Relaxed point defects in Sr4Bi6O19 (I23)

Each is one defect in a periodic cell, named by the atoms that it adds and removes. Nearby atoms may have rearranged, and its site needn't be the most stable one. Unless it was free, the lattice is the bulk crystal's, which may come from another functional.

One interstitial Ni atom (Bi18NiO57Sr12, net moment 2 μB), relaxed in r2SCAN with the lattice free:
88
Lattice="-0.0437 -9.7006 -0.1114 0.0901 0.1107 9.7419 -14.3964 14.6522 14.6439" pbc="T T T"
O -1.724 -4.657 1.966
Bi -0.019 -4.716 3.139
O -2.046 -1.662 4.686
Bi -3.2 0.074 4.729
O -2.038 1.804 4.694
O -1.38 -4.779 4.75
Bi 0.022 -1.519 4.816
O -4.777 -1.336 4.825
Sr -3.493 -3.44 6.11
O 0.004 0.1 6.18
O 0.012 -6.893 6.427
O -0.067 -2.714 6.524
O -3.027 0.037 6.832
O -6.437 0.37 6.879
O -1.677 -4.923 7.523
O -4.964 -1.976 7.885
Sr -7.834 -1.506 7.854
O -4.546 2.214 7.936
Bi -4.718 0.121 8.019
O -4.769 -4.744 8.205
Sr -1.347 1.445 8.264
O -2.683 -3.06 9.479
Bi -1.514 -4.797 9.605
Bi -4.773 -3.16 9.62
O 0.042 -0.022 9.586
O -6.091 0.079 9.631
O -3.331 0.061 9.632
O -6.811 3.184 9.592
Bi -4.718 3.322 9.674
O -9.631 3.512 9.74
Bi -7.983 4.9 9.722
O -9.589 6.288 9.738
O -2.676 -6.518 9.784
O -6.826 6.631 9.801
Sr -1.357 -1.401 10.979
O -4.714 4.902 11.084
Bi -4.735 0.048 11.252
O -4.663 -2.046 11.365
O -4.943 2.149 11.405
Sr -10.735 8.266 11.441
Sr -7.778 1.961 11.638
O -7.836 4.688 11.803
O -11.332 5.177 11.863
O -6.442 -0.071 12.428
O -2.994 0.137 12.369
O -9.724 2.959 12.91
Bi -9.565 5.039 13.04
O -9.219 7.043 12.995
O -9.544 0.088 13.149
Sr -3.449 3.674 13.122
Sr -6.332 6.48 13.307
O -7.529 1.843 14.334
O -4.741 1.543 14.429
Bi -6.359 0.115 14.532
Bi -9.666 1.612 14.547
Bi -12.734 9.712 14.495
O -11.708 11.517 14.546
O -8.129 4.903 14.638
O -4.8 5.016 14.577
Ni -9.466 8.243 14.61
O -14.395 8.347 14.556
O -10.963 5.015 14.659
O -11.537 8.074 14.678
O -7.52 -1.509 14.847
Sr -13.116 6.137 15.728
Sr -6.156 3.527 15.931
O -9.736 9.718 16.092
O -9.528 2.859 16.249
Bi -9.529 4.99 16.216
O -9.489 7.081 16.341
O -12.633 9.971 16.665
O -11.248 4.894 17.435
O -7.786 5.05 17.38
Bi -11.045 8.316 17.408
O -14.251 7.837 17.606
O -14.238 12.03 17.695
Sr -10.997 1.887 18.031
O -14.303 5.049 17.954
O -9.956 9.33 18.867
Bi -14.376 6.664 19.319
O -12.245 6.814 19.401
O -13.013 9.932 19.369
Bi -11.131 5.052 19.538
O -12.327 3.342 19.657
Bi -14.348 9.85 21.009
O -12.59 9.823 22.129
Sr -12.921 13.275 22.819
O -14.291 11.206 24.228
